Relaxed surfaces of IrGaO4 (Cmmm)

Miller indices refer to the conventional cell with roughly a = 6.3 Å, b = 6.4 Å, c = 3.1 Å. A slab's termination, or an adsorbate's site, needn't be the most stable one. Unless it was free, the lattice is the bulk crystal's, which may come from another functional.

A (010) slab (6 Ga, 6 Ir and 24 O atoms), relaxed in r2SCAN:
36
Lattice="6.1572 0 0 0 6.3148 0 0 0 23.173" pbc="T T F"
O 1.539 0 7.127
O 4.618 0 7.127
O 0 1.966 8.247
O 3.079 1.966 8.247
O 0 4.349 8.247
O 3.079 4.349 8.247
Ir 0 0 8.292
Ir 3.079 0 8.292
Ga 1.539 3.157 8.481
Ga 4.618 3.157 8.481
O 1.539 0 9.543
O 4.618 0 9.543
O 1.539 3.157 10.372
O 4.618 3.157 10.372
Ga 1.539 0 11.587
Ga 4.618 0 11.587
O 0 1.23 11.587
O 3.079 1.23 11.587
Ir 0 3.157 11.587
Ir 3.079 3.157 11.587
O 0 5.085 11.587
O 3.079 5.085 11.587
O 1.539 3.157 12.801
O 4.618 3.157 12.801
O 1.539 0 13.63
O 4.618 0 13.63
Ga 1.539 3.157 14.692
Ga 4.618 3.157 14.692
Ir 0 0 14.881
Ir 3.079 0 14.881
O 0 1.966 14.926
O 3.079 1.966 14.926
O 0 4.349 14.926
O 3.079 4.349 14.926
O 1.539 0 16.046
O 4.618 0 16.046

A (010) slab with OH added as an adsorbate (6 Ga, 1 H, 6 Ir and 25 O atoms, net moment 0.6 μB), relaxed in r2SCAN with the first 22 atoms held:
38
Lattice="6.1572 0 0 0 6.3148 0 0 0 23.173" pbc="T T F"
O 1.539 0 5.877
O 4.618 0 5.877
Ir 0 0 7.042
Ir 3.079 0 7.042
O 0 1.966 6.997
O 3.079 1.966 6.997
O 0 4.349 6.997
O 3.079 4.349 6.997
Ga 1.539 3.157 7.231
Ga 4.618 3.157 7.231
O 1.539 0 8.293
O 4.618 0 8.293
O 1.539 3.157 9.122
O 4.618 3.157 9.122
Ga 1.539 0 10.337
Ga 4.618 0 10.337
O 0 1.23 10.337
O 3.079 1.23 10.337
Ir 0 3.157 10.337
Ir 3.079 3.157 10.337
O 0 5.085 10.337
O 3.079 5.085 10.337
O 4.617 3.156 11.517
O 1.54 3.157 11.565
O 1.557 0.001 12.346
O 4.605 0.006 12.32
Ga 4.619 3.152 13.403
O 6.114 1.926 13.543
O 6.11 4.389 13.532
O 3.125 1.942 13.596
O 3.129 4.37 13.59
Ir 3.097 6.313 13.607
Ir 6.152 6.312 13.572
Ga 1.541 3.156 13.722
O 1.549 6.308 14.718
O 4.611 6.313 14.771
O 1.344 3.176 15.541
H 2.172 3.235 16.027

A (010) slab with O2H added as an adsorbate (6 Ga, 1 H, 6 Ir and 26 O atoms, net moment 0.7 μB), relaxed in r2SCAN with the first 22 atoms held:
39
Lattice="6.1572 0 0 0 6.3148 0 0 0 23.173" pbc="T T F"
O 1.539 0 5.877
O 4.618 0 5.877
Ir 0 0 7.042
Ir 3.079 0 7.042
O 0 1.966 6.997
O 3.079 1.966 6.997
O 0 4.349 6.997
O 3.079 4.349 6.997
Ga 1.539 3.157 7.231
Ga 4.618 3.157 7.231
O 1.539 0 8.293
O 4.618 0 8.293
O 1.539 3.157 9.122
O 4.618 3.157 9.122
Ga 1.539 0 10.337
Ga 4.618 0 10.337
O 0 1.23 10.337
O 3.079 1.23 10.337
Ir 0 3.157 10.337
Ir 3.079 3.157 10.337
O 0 5.085 10.337
O 3.079 5.085 10.337
O 4.621 3.17 11.536
O 1.536 3.165 11.57
O 1.529 6.284 12.364
O 4.624 6.275 12.355
Ga 4.607 3.141 13.408
Ga 1.555 3.12 13.528
Ir 6.148 0.016 13.609
O 3.106 1.929 13.603
O 6.133 1.948 13.584
O 3.098 4.345 13.634
Ir 3.082 6.288 13.598
O 6.127 4.331 13.775
O 1.526 0.002 14.769
O 4.626 6.313 14.784
H 0.215 4.23 15.423
O 1.6 3.05 15.644
O 0.689 3.81 16.215
